Relaxed structures from a DFT study of interstitial H near the interface of amorphous Al2O3 on amorphous InGa3Zn2O8

They can include metastable forms and reference structures, such as a clean host or a free molecule. Learned potentials proposed many of the starting structures, and made any amorphous part.

A periodic cell (Al104Ga60HIn20O316Zn40, charge -1), relaxed in HSE06:
541
Lattice="11 11 0 -11 11 0 0 0 25.3497" pbc="T T T"
Ga -2.628 3.942 0.222
O -3.13 9.373 0.228
O 7.859 9.365 0.232
Ga -2.638 14.948 0.226
O 0.275 9.912 0.279
O 0.281 20.916 0.285
In 2.523 3.907 0.403
In 2.524 14.9 0.395
O -5.372 7.198 0.731
O 5.598 7.199 0.705
Zn -3.463 11.312 0.716
Zn 7.517 11.304 0.675
Zn -7.417 11.701 0.676
Zn 3.593 11.676 0.654
Ga -1.415 9.093 0.926
Ga -5.468 16.241 0.949
Ga 5.542 16.241 0.935
Ga -1.419 20.093 0.935
Ga 3.442 7.343 0.975
Ga 3.437 18.336 0.972
O -2.046 5.493 1.144
O 3.679 5.473 1.117
O 3.686 16.471 1.108
In -0.018 6.201 1.236
O 1.516 7.727 1.171
O -5.219 14.187 1.195
O 5.793 14.183 1.192
O -2.051 16.497 1.151
In -0.022 17.201 1.233
O 1.513 18.726 1.175
O -2.026 2.859 1.6
O -2.021 13.863 1.59
Zn -0.075 13.888 1.649
O 0.343 1.008 1.736
Zn -0.078 2.893 1.656
O -7.72 10.143 1.748
O 3.29 10.115 1.726
O 0.345 12.005 1.732
O -8.037 13.318 1.674
O 2.981 13.302 1.652
Zn -9.558 9.703 1.89
Zn 1.444 9.694 1.884
O 8.984 10.548 2.14
O -2.019 10.546 2.157
O 6.279 11.342 2.178
O -4.713 11.351 2.213
O 0.745 4.489 2.332
O -1.125 7.805 2.316
O 0.748 15.487 2.319
O -1.123 18.805 2.337
Ga -4.954 13.101 2.614
Ga 6.046 13.086 2.601
O -7.067 7.83 2.728
O -5.008 5.507 2.769
Zn -2.689 6.413 2.771
O 3.93 7.816 2.75
O -5.014 16.512 2.778
Zn -2.688 17.412 2.781
O -3.747 8.005 3.099
O 7.251 7.998 3.083
Ga -0.702 11.394 3.132
Ga 10.293 11.392 3.13
Zn -2.331 3.653 3.287
Ga -5.384 7.29 3.273
Ga 5.615 7.29 3.307
Zn -2.307 14.673 3.275
Ga 3.862 9.866 3.437
Ga 2.836 13.011 3.432
Ga -7.146 9.898 3.453
In -3.699 10.006 3.503
In 7.298 10.004 3.456
Ga -8.181 13.032 3.457
O 0.382 9.849 3.582
O 0.378 20.85 3.592
O 4.659 13.53 3.845
O -6.351 13.55 3.849
O 0.942 6.742 3.864
O 7.274 13.41 3.943
O -3.71 13.456 3.923
Zn -6.225 15.588 3.916
Zn 4.789 15.565 3.894
O 0.96 17.735 3.861
Ga -0.302 8.094 3.956
Ga -0.272 19.086 3.961
Ga 1.251 4.832 4.07
O -8.129 11.372 4.145
O 2.883 11.35 4.115
Ga 1.267 15.822 4.051
O -1 1.829 4.288
O -2.322 5.225 4.298
Zn 2.79 7.138 4.298
O -0.996 12.847 4.274
O -2.31 16.232 4.314
Zn 2.818 18.131 4.256
O 5.434 9.737 4.364
O -5.583 9.751 4.391
O 1.769 13.957 4.537
O 1.75 2.969 4.57
O 3.109 16.205 4.638
O 3.095 5.217 4.661
O -8.058 8.913 4.985
O 2.98 8.912 5.005
O 8.628 10.647 4.953
O -2.37 10.68 4.987
O -5.881 7.203 5.102
O 5.165 7.194 5.136
Zn -9.397 10.343 5.119
Zn 1.621 10.329 5.102
Ga -2.704 12.52 5.199
Ga 8.309 12.488 5.217
Ga 5.498 13.43 5.547
O -1.016 8.03 5.601
Ga -5.556 13.449 5.563
O -5.103 15.243 5.623
O 5.905 15.241 5.602
O -0.929 19.018 5.645
O 0.506 4.714 5.805
O 0.526 15.705 5.78
Zn -0.328 2.941 5.875
Ga -6.412 8.821 5.939
Ga 4.641 8.825 5.944
Zn -0.313 13.927 5.859
O -4.389 12.138 6.062
O 6.653 12.134 6.134
In -3.205 4.975 6.202
In -3.193 15.943 6.218
Zn 4.817 5.862 6.43
Zn 4.8 16.857 6.385
O -2.258 2.833 6.494
In 2.416 3.889 6.514
O -2.254 13.821 6.511
In 2.459 14.846 6.465
Zn -0.275 6.377 6.582
Zn -0.234 17.32 6.59
In 9.118 9.545 6.708
O 0.621 10.247 6.688
O -7.001 13.428 6.719
O 4.06 13.421 6.715
O 0.609 21.282 6.719
In -1.837 9.622 6.777
O -6.505 10.415 6.961
O 4.568 10.401 6.968
O 7.11 9.137 7.231
O -3.894 9.194 7.247
Ga -4.736 10.803 7.315
O 1.411 7.021 7.376
Ga 6.325 10.783 7.398
O 0.991 13.521 7.392
O 0.933 2.496 7.455
O -1.795 5.652 7.457
O -1.797 16.698 7.458
O 1.327 18.041 7.523
O -4.699 6 7.622
O 3.646 5.058 7.736
O -6.78 8.018 7.731
O 4.268 8.001 7.748
Zn 1.455 11.61 7.739
O 3.631 16.062 7.702
O -4.662 16.967 7.655
Ga 0.922 8.701 7.758
Zn -9.525 11.634 7.754
Ga 0.865 19.74 7.803
O 8.84 11.232 8.085
O -0.84 8.58 8.313
O -2.01 11.217 8.254
Ga -6.596 12.9 8.424
Ga 4.43 12.887 8.428
In -2.94 13.132 8.514
In 8.016 13.192 8.466
O -0.881 19.843 8.492
Ga -7.153 9.748 8.639
Ga 3.876 9.744 8.636
O -4.92 12.134 8.635
Zn 2.905 6.688 8.667
In -4.837 7.812 8.748
O 6.113 12.137 8.707
Zn 2.886 17.661 8.717
In 6.203 7.784 8.776
O 3.163 11.665 8.828
O -7.887 11.71 8.868
Ga 5.41 15.809 8.903
O -3.916 3.964 9.033
O -8.946 9.445 8.963
O 2.086 9.39 8.953
Ga -5.516 15.786 8.954
O -3.845 14.944 9.075
Ga 0.347 2.732 9.236
Zn -2.249 5.1 9.229
Ga 0.408 13.745 9.172
Zn -2.188 16.107 9.228
O -1.386 3.18 9.524
O 0.4 11.87 9.473
O -1.311 14.208 9.528
O -5.572 9.659 9.638
O 5.494 9.664 9.608
O -6.511 14.26 9.647
O 4.454 14.269 9.63
O 0.24 0.855 9.688
O 1.616 3.927 9.845
Ga -1.531 7.84 9.801
Ga 9.58 10.913 9.788
O -6.202 6.272 9.913
O -3.238 7.192 9.9
O 1.591 14.952 9.897
Ga -1.467 18.88 9.943
O 4.916 6.26 9.96
O -3.183 18.265 9.968
Ga -1.296 11.125 10.123
O -0.917 6.2 10.332
Zn 1.958 11.043 10.336
Zn -9.095 11.017 10.355
O -0.87 17.21 10.357
Zn -4.756 11.242 10.523
O -2.93 12.098 10.536
O 2.219 6.863 10.648
Zn 6.249 11.216 10.583
O 8.196 11.966 10.573
Ga 3.091 3.316 10.838
Ga 3.078 14.312 10.845
O 2.189 17.845 10.752
O -1.268 9.367 10.878
O -1.197 20.459 11.002
In 0.755 5.401 11.139
In 0.728 16.344 11.287
O -8.085 9.792 11.393
O 2.997 9.815 11.358
O -8.588 12.739 11.532
O 2.436 12.736 11.54
In -1.887 13.653 11.624
In -1.895 2.559 11.659
Zn -3.285 6.251 11.695
Ga 4.395 6.369 11.737
Ga 4.287 17.374 11.71
Zn -3.207 17.328 11.76
Ga 2.221 8.289 11.878
O -0.637 11.846 11.871
O -0.056 3.512 11.968
O 3.609 4.627 12.043
O -5.75 12.021 12.039
Ga 2.158 19.275 11.973
O -2.828 4.42 12.136
O 5.285 12.008 12.082
O 3.52 15.639 12.058
O -0.047 14.486 12.178
O -2.787 15.488 12.199
O -5.035 6.9 12.348
O 6.035 6.935 12.41
Zn -7.358 11.139 12.553
Zn 3.577 11.221 12.567
Ga -1.185 8.914 12.677
Ga 0.905 12.507 12.711
O -0.717 1.083 12.842
Ga 1.067 1.534 12.833
O -2.593 7.74 12.893
O 0.608 8.233 12.903
Ga -1.167 20.098 12.866
O 3.473 7.453 12.998
O 3.465 18.474 13.036
O -2.535 18.864 12.96
O 0.583 19.291 13.035
O 0.69 5.576 13.248
Ga -4.843 12.839 13.363
Ga 6.168 12.842 13.419
O -2.999 12.909 13.428
O 0.57 16.61 13.362
Ga -4.333 8.201 13.491
Ga 6.715 8.261 13.547
O 1.837 11.032 13.494
O -9.046 11.071 13.561
O 8.018 13.1 13.627
Al 0.052 4.021 13.677
O -4.935 14.64 13.738
O 5.983 14.654 13.679
Al -3.194 4.066 13.829
O -4.479 10.002 13.779
O 6.574 10.055 13.805
Zn 4.121 15.148 13.788
Zn -6.817 15.17 13.785
Al -3.143 15.126 13.883
Al 0.13 15.003 13.964
O 1.286 2.839 14.077
O 1.245 13.633 14.115
Al 0.744 6.998 14.209
O -1.42 9.88 14.21
Al 0.667 18.033 14.334
O 9.714 10.03 14.447
Ga -1.843 11.723 14.4
H -0.487 12.366 14.357
O -1.455 4.042 14.59
Ga 9.436 11.945 14.593
O -1.512 14.846 14.691
O -3.516 5.58 14.791
Al 3.74 7.507 14.84
O -3.466 16.642 14.819
Al -7.276 7.499 14.86
O 4.24 5.718 15.039
O 4.197 16.71 15.047
O -5.212 7.601 15.097
O 5.785 7.634 15.105
O -7.612 9.312 15.125
O 3.315 9.308 15.094
Al 1.951 10.509 15.144
O -5.497 12.358 15.096
O 5.521 12.367 15.131
O -0.674 7.236 15.191
Al -8.97 10.486 15.193
O 2.095 6.77 15.257
Al -4.596 10.819 15.307
Al 6.483 10.857 15.341
O 2.08 17.817 15.3
O -0.691 18.298 15.392
O 3.333 3.442 15.49
O 3.308 14.432 15.505
Al -5.126 5.784 15.64
Al -2.213 6.455 15.694
Al -1.052 8.951 15.705
Al -5.09 16.816 15.651
O 0.849 15.332 15.81
Al -2.261 17.542 15.843
O -0.448 1.916 15.89
Al 1.46 2.521 15.852
Al 2.579 5.122 15.887
O -2.975 11.328 15.887
O 8.081 11.382 15.928
Al 1.488 13.503 15.918
Al 2.533 16.131 15.88
O 0.585 9.679 16.021
Al -1.037 20.024 15.964
O 0.884 4.284 16.113
O -2.67 8.192 16.082
O 8.273 8.28 16.138
O 2.343 11.945 16.079
O -8.681 11.984 16.063
O 0.69 20.683 16.068
Al -6.169 13.714 16.164
Al 4.803 13.698 16.184
Al -1.126 3.58 16.398
O -5.247 9.779 16.531
O 5.726 9.828 16.525
O -0.226 12.993 16.485
Al -1.125 14.552 16.509
O -5.12 15.14 16.498
O 5.848 15.126 16.496
Al -4.352 8.208 16.725
Al 4.053 9.389 16.72
Al 6.588 8.255 16.763
Al -6.91 9.344 16.771
O -1.952 5.189 16.922
O -2.838 2.883 16.955
O -6.926 7.634 17.02
O 4.1 7.667 16.985
O -2.834 13.851 17.032
O -1.959 16.183 16.971
O -4.255 6.377 17.172
O -4.227 17.409 17.176
Al -3.621 4.426 17.363
Al -3.609 15.402 17.406
Al -2.941 12.173 17.479
Al 8.057 12.226 17.49
O 2.712 5.325 17.624
O -8.056 10.223 17.648
O 2.626 16.319 17.624
O 2.908 10.18 17.67
O 4.421 12.921 17.673
O -6.597 12.966 17.66
O 1.629 2.553 17.817
Al 1.128 9.632 17.787
O 1.774 13.663 17.844
Al 1.191 20.653 17.797
Al 2.764 12.034 17.948
Al -8.229 12.052 17.927
Al 2.947 7.004 18.146
O -0.723 20.148 18.139
O -0.61 3.481 18.221
Al 1.256 4.37 18.24
O 1.48 7.955 18.199
Al 2.913 17.977 18.171
O -0.672 9.131 18.286
O -4.39 11.603 18.318
O 6.642 11.619 18.345
O -0.557 14.586 18.331
O 1.488 19.002 18.274
Al 0.013 12.835 18.357
Al 1.288 15.354 18.439
O -4.066 8.541 18.451
O 6.894 8.553 18.49
O -1.585 11.808 18.522
O 9.457 11.845 18.502
Al 0.02 1.833 18.575
O 0.201 5.756 18.59
O -10.02 11.229 18.619
O 0.99 11.254 18.567
O 0.244 16.797 18.66
Al -3.659 6.842 18.928
Al -3.664 17.858 18.949
Al -1.441 5.076 18.969
Al -0.163 7.464 18.978
Al -1.418 16.111 18.998
Al -0.155 18.486 18.997
O -3.405 4.793 19.082
O -1.922 6.867 19.099
O -3.412 15.82 19.111
O -1.917 17.907 19.085
Al -5.763 12.566 19.207
Al 5.235 12.553 19.227
Al -4.53 10.066 19.375
Al 6.468 10.087 19.422
Al -1.462 10.277 19.4
Al 9.557 10.283 19.364
O -6.181 9.366 19.655
O 4.806 9.389 19.671
O 3.513 11.93 19.687
O -7.494 11.952 19.665
O 3.561 6.835 19.775
O 3.546 17.811 19.793
O 1.959 4.283 20.04
O -4.949 6.461 20.089
O 6.051 6.466 20.113
O -4.94 13.925 20.131
O 6.042 13.942 20.134
O 1.981 15.292 20.137
O -2.971 10.059 20.243
O 8.068 10.074 20.234
O 0.566 12.942 20.189
O 0.563 1.916 20.284
Al -9.923 11.172 20.503
Al 1.032 11.215 20.457
Al -4.766 15.72 20.533
Al 6.23 15.724 20.526
Al -6.006 7.846 20.642
Al 4.997 7.861 20.638
O -8.797 9.773 20.617
O 2.131 9.768 20.592
O -5.19 11.479 20.623
O 5.863 11.496 20.64
O -1.125 4.712 20.691
O 0.272 7.502 20.697
Al -7.117 10.495 20.679
Al 3.806 10.45 20.682
O -1.155 15.779 20.728
O 0.265 18.543 20.721
Al 3.026 5.515 20.792
O -0.506 10.403 20.83
O -0.47 21.353 20.798
Al 3.032 16.531 20.869
Al 1.409 3.078 21.226
Al 1.377 14.031 21.243
O 4.451 4.612 21.377
O 4.468 15.636 21.418
Al 0.148 5.834 21.539
Al 1.798 8.174 21.534
Al -4.34 12.831 21.481
Al 6.671 12.863 21.473
O -4.68 8.587 21.646
O 6.337 8.621 21.613
Al 0.131 16.86 21.568
Al 1.815 19.179 21.556
O 1.908 6.275 21.922
O -7.32 8.213 21.891
O 3.67 8.258 21.874
Al -3.314 9.571 21.907
Al 7.707 9.587 21.899
O -3.73 4.902 22.035
O -2.668 13.36 21.986
O 8.342 13.368 21.982
O -3.734 15.89 22.048
O 1.884 17.289 21.963
Al -2.044 4.242 22.154
O -8.225 13.463 22.241
Al -2.052 15.217 22.163
O -9.903 11.415 22.296
O 1.091 11.461 22.267
O 2.774 13.474 22.256
O 0.531 4.019 22.397
O 0.488 14.986 22.397
O -6.991 10.951 22.487
O 3.998 10.951 22.47
Al -0.285 10.217 22.606
Al -0.285 21.195 22.608
O -1.818 9.073 22.732
Al -6.782 14.404 22.65
Al 4.223 14.399 22.659
O -1.81 20.07 22.732
O -1.123 6.047 22.774
O -5.295 13.464 22.843
O 5.715 13.467 22.845
O -1.099 17.053 22.835
O -3.809 11.11 22.855
O 7.214 11.099 22.873
O 0.902 8.864 23.042
Al -8.428 11.844 23.043
Al 2.568 11.849 23.032
O 0.906 19.855 23.057
Al -4.347 5.79 23.446
O 5.079 6.427 23.407
Al -4.356 16.791 23.445
O -5.914 6.421 23.465
Al -1.665 7.49 23.546
Al -6.696 7.944 23.485
Al 4.285 7.945 23.469
Al -5.534 10.826 23.527
Al 5.469 10.824 23.494
Al -2.481 12.37 23.47
Al 8.524 12.368 23.462
Al -1.673 18.496 23.569
O -1.671 3.791 23.941
O -0.974 11.497 23.887
O 10.027 11.492 23.882
O -3.336 7.126 24.039
O -1.685 14.777 23.952
O -3.349 18.131 24.037
Al 0.093 3.991 24.062
O 5.455 9.169 24.139
Al 0.081 14.993 24.066
O -5.534 9.17 24.162
O -6.894 14.497 24.411
O 4.116 14.492 24.418
O 2.96 8.039 24.627
O -8.03 8.053 24.638
O -8.845 11.579 24.696
O 2.151 11.565 24.684
O -4.299 4.6 24.828
Al 1.129 8.41 24.777
Al -5.24 13.599 24.766
Al 5.77 13.597 24.762
O -4.31 15.608 24.834
Al 1.132 19.415 24.789
O -5.833 11.876 24.907
O 5.18 11.867 24.888
O -3.427 12.912 24.871
O 7.586 12.923 24.864
O 0.973 5.169 25.011
O -0.651 7.718 24.985
O 0.973 16.169 25.009
O -0.662 18.733 25.009
O 0.56 2.614 25.066
Al -4.341 8.203 25.064
Al 6.64 8.209 25.055
O 0.568 13.615 25.065
Al 0.443 0.771 25.22
Al 0.445 11.77 25.219
